Relaxed structures: P21/c Ba3As14(010) on R-3m B(11-20)

1 cell of Ba3As14(010) on 2 of B(11-20), with [100] along [2-201]; the film is strained by +3.2% and −1.0% in the plane and −0.6% along its normal. The learned potential PET-MAD placed the film on the substrate, for up to three pairs of terminations. DFT then relaxed up to 6 Å on each side of the interface, with the rest of the substrate held and the rest of the film rigid, and the same atoms of each slab alone.

The interface (56 As, 168 B and 12 Ba atoms), relaxed in r2SCAN+rVV10:
236
Lattice="0.2787 7.0191 0 -10.0747 0 0 0 0 60.48" pbc="T T F"
B -9.24 3.04 7.777
B -4.202 3.04 7.777
B -5.589 3.967 7.771
B -0.551 3.967 7.771
B -5.591 2.414 8.296
B -0.554 2.414 8.296
B -9.243 4.593 8.299
B -4.206 4.593 8.299
B -9.158 1.841 9.127
B -4.12 1.841 9.127
B -8.22 3.441 9.092
B -3.183 3.441 9.092
B -6.607 3.571 9.089
B -1.57 3.571 9.089
B -5.671 5.17 9.123
B -0.634 5.17 9.123
B -8.306 0.564 9.969
B -3.269 0.564 9.969
B -5.717 2.305 9.97
B -0.68 2.305 9.97
B -9.111 4.705 9.974
B -4.074 4.705 9.974
B -6.525 6.45 9.971
B -1.488 6.45 9.971
B -9.2 2.989 10.521
B -4.162 2.989 10.521
B -5.628 4.022 10.515
B -0.591 4.022 10.515
B -6.717 1.127 10.586
B -1.68 1.127 10.586
B -8.111 5.889 10.584
B -3.073 5.889 10.584
B -9.234 0.085 11.472
B -4.197 0.085 11.472
B -8.213 1.534 11.472
B -3.176 1.534 11.472
B -6.617 5.478 11.474
B -1.58 5.478 11.474
B -5.596 6.931 11.475
B -0.558 6.931 11.475
B -6.703 1.17 12.344
B -1.665 1.17 12.344
B -8.13 5.848 12.34
B -3.092 5.848 12.34
B -9.216 2.991 12.469
B -4.178 2.991 12.469
B -5.617 4.028 12.469
B -0.58 4.028 12.469
B -8.275 0.519 12.907
B -3.238 0.519 12.907
B -6.558 6.5 12.907
B -1.52 6.5 12.907
B -5.74 2.331 13.041
B -0.703 2.331 13.041
B -9.093 4.688 13.041
B -4.056 4.688 13.041
B -9.252 1.96 13.912
B -4.215 1.96 13.912
B -8.246 3.439 13.912
B -3.209 3.439 13.912
B -6.587 3.58 13.912
B -1.55 3.58 13.912
B -5.581 5.06 13.912
B -0.544 5.06 13.912
B -5.74 2.331 14.783
B -0.703 2.331 14.783
B -9.093 4.688 14.783
B -4.056 4.688 14.783
B -8.275 0.519 14.917
B -3.238 0.519 14.917
B -6.558 6.5 14.917
B -1.52 6.5 14.917
B -9.216 2.991 15.355
B -4.178 2.991 15.355
B -5.617 4.028 15.355
B -0.58 4.028 15.355
B -6.713 1.179 15.489
B -1.676 1.179 15.489
B -8.12 5.84 15.489
B -3.082 5.84 15.489
B -9.245 0.07 16.36
B -4.208 0.07 16.36
B -8.239 1.55 16.36
B -3.202 1.55 16.36
B -6.594 5.469 16.36
B -1.557 5.469 16.36
B -5.588 6.949 16.36
B -0.551 6.949 16.36
B -6.713 1.179 17.231
B -1.676 1.179 17.231
B -8.12 5.84 17.231
B -3.082 5.84 17.231
B -9.216 2.991 17.364
B -4.178 2.991 17.364
B -5.617 4.028 17.364
B -0.58 4.028 17.364
B -8.275 0.519 17.803
B -3.238 0.519 17.803
B -6.558 6.5 17.803
B -1.52 6.5 17.803
B -5.74 2.331 17.937
B -0.703 2.331 17.937
B -9.093 4.688 17.937
B -4.056 4.688 17.937
B -9.252 1.96 18.808
B -4.215 1.96 18.808
B -8.246 3.439 18.808
B -3.209 3.439 18.808
B -6.587 3.58 18.808
B -1.55 3.58 18.808
B -5.581 5.06 18.808
B -0.544 5.06 18.808
B -5.74 2.331 19.679
B -0.703 2.331 19.679
B -9.093 4.688 19.679
B -4.056 4.688 19.679
B -8.275 0.519 19.813
B -3.238 0.519 19.813
B -6.558 6.5 19.813
B -1.52 6.5 19.813
B -4.166 2.991 20.249
B -0.587 4.026 20.246
B -9.219 2.994 20.253
B -5.612 4.017 20.262
B -6.707 1.164 20.377
B -1.669 1.181 20.402
B -8.127 5.85 20.377
B -3.095 5.842 20.4
B -8.227 1.534 21.246
B -6.608 5.481 21.233
B -5.59 6.926 21.248
B -9.245 0.085 21.252
B -4.205 0.071 21.266
B -3.18 1.542 21.27
B -1.583 5.478 21.253
B -0.555 6.952 21.253
B -6.71 1.122 22.121
B -8.117 5.883 22.122
B -1.668 1.155 22.183
B -9.251 3.013 22.217
B -5.575 3.976 22.209
B -0.611 4.029 22.225
B -3.096 5.862 22.174
B -4.127 2.986 22.265
B -8.298 0.582 22.745
B -9.131 4.71 22.74
B -6.547 6.429 22.735
B -1.495 6.454 22.72
B -3.265 0.558 22.762
B -5.691 2.263 22.751
B -0.706 2.325 22.91
B -4.078 4.708 22.895
B -8.221 3.493 23.544
B -6.6 3.495 23.531
B -4.145 1.859 23.643
B -5.719 5.061 23.593
B -0.58 5.173 23.564
B -9.138 1.934 23.661
B -3.216 3.479 23.821
B -1.528 3.625 23.785
B -9.071 4.881 24.443
B -5.72 2.205 24.456
B -0.404 2.595 24.62
B -4.348 4.67 24.666
B -4.343 2.977 25.025
B -5.877 3.864 25.045
B -8.98 3.222 25.08
B -0.439 4.15 25.061
Ba -1.324 0.164 25.566
As -6.398 0.523 25.578
As -8.182 6.114 25.881
As -4.076 6.242 26.005
As -7.417 3.87 26.511
As -6.532 1.438 27.815
As -4.817 4.997 27.937
As -0.166 4.55 28.453
Ba -3.425 1.97 28.746
As -6.252 6.426 29.039
As -0.212 2.307 29.347
As -2.008 5.781 29.544
Ba -7.291 3.265 30.547
As -9.741 6.004 30.466
As -3.125 4.28 31.065
As -4.828 0.995 31.529
As -1.237 2.821 31.534
As -6.12 6.327 32.331
As -9.735 4.487 32.351
As -8.293 0.758 32.803
Ba -2.023 6.728 33.23
As -4.854 2.538 33.374
As -7.221 2.331 34.258
As -5.13 5.908 34.518
As -1.557 2.695 35.295
Ba -8.376 5.428 35.34
As -5.366 1.136 35.38
As -1.549 4.947 36.153
As -9.796 1.503 36.432
As -2.099 1.306 37.309
Ba -4.65 4.123 37.444
As -8.727 3.079 37.881
As -0.546 4.534 38.333
As -7.015 6.349 38.332
As -5.727 1.015 39.135
As -2.114 2.857 39.149
As -3.547 6.588 39.595
Ba -9.823 0.62 40.029
As -6.997 4.802 40.176
As -4.622 5.017 41.048
As -6.715 1.431 41.32
Ba -3.475 1.924 42.134
As -0.182 4.645 42.095
As -6.463 6.2 42.183
As -0.233 2.397 42.959
As -2.038 5.837 43.207
As -9.751 6.037 44.113
Ba -7.2 3.217 44.248
As -3.125 4.28 44.67
As -4.828 0.995 45.134
As -1.237 2.821 45.139
As -6.12 6.327 45.936
As -9.735 4.487 45.956
As -8.293 0.758 46.408
Ba -2.023 6.728 46.836
As -4.853 2.535 46.978
As -7.216 2.336 47.85
As -5.104 5.873 48.114
Ba -8.388 5.463 48.843
As -5.381 1.077 48.953
As -1.31 2.539 48.97
As -1.416 4.841 49.636
As -9.515 1.573 50.3
Ba -4.233 3.675 50.602
As -1.714 1.317 51.208
As -8.52 3.382 51.464
As -0.457 4.678 51.894
As -1.965 3.016 52.821

The strained slab of P21/c Ba3As14(010) alone (56 As and 12 Ba atoms), relaxed in r2SCAN+rVV10:
68
Lattice="0.2787 7.0191 0 -10.0747 0 0 0 0 43.2" pbc="T T F"
As -6.97 6.694 7.496
As -5.779 1.349 8.435
As -3.781 0.036 8.825
As -6.755 4.99 9.12
Ba -9.541 0.322 9.69
As -4.493 5.272 10.036
As -6.751 1.522 10.696
Ba -3.629 2.121 11.434
As -0.339 4.735 11.393
As -6.368 6.234 11.375
As -0.329 2.515 12.248
As -2.176 5.972 12.458
As 0.171 6.199 13.379
Ba -7.317 3.435 13.476
As -3.269 4.438 13.924
As -4.971 1.152 14.388
As -1.381 2.978 14.393
As -9.879 4.645 15.21
As -6.264 6.484 15.19
As -8.437 0.916 15.662
Ba -2.167 6.885 16.09
As -4.998 2.696 16.233
As -7.364 2.489 17.117
As -5.274 6.065 17.378
As -5.51 1.294 18.239
As -1.701 2.852 18.155
Ba -8.519 5.586 18.199
As -1.693 5.105 19.012
As -9.94 1.661 19.291
As -2.242 1.464 20.168
Ba -4.794 4.281 20.303
As -8.87 3.237 20.74
As -0.69 4.691 21.192
As -7.159 6.506 21.191
As -5.87 1.172 21.994
As -2.258 3.014 22.009
As -3.69 6.745 22.454
Ba -9.967 0.778 22.888
As -7.14 4.96 23.035
As -4.766 5.174 23.907
As -6.859 1.589 24.179
Ba -3.618 2.082 24.993
As -0.326 4.802 24.955
As -6.607 6.357 25.042
As -0.377 2.555 25.819
As -2.182 5.995 26.067
As 0.18 6.194 26.972
Ba -7.343 3.374 27.107
As -3.269 4.438 27.529
As -4.971 1.152 27.993
As -1.381 2.978 27.998
As -9.879 4.645 28.816
As -6.264 6.484 28.796
As -8.437 0.916 29.267
Ba -2.167 6.885 29.695
As -4.997 2.693 29.838
As -7.36 2.494 30.709
As -5.248 6.03 30.974
Ba -8.532 5.621 31.703
As -5.524 1.235 31.812
As -1.453 2.697 31.83
As -1.559 4.999 32.495
As -9.658 1.73 33.159
Ba -4.376 3.833 33.462
As -1.858 1.475 34.067
As -8.663 3.539 34.323
As -0.6 4.836 34.754
As -2.108 3.173 35.681
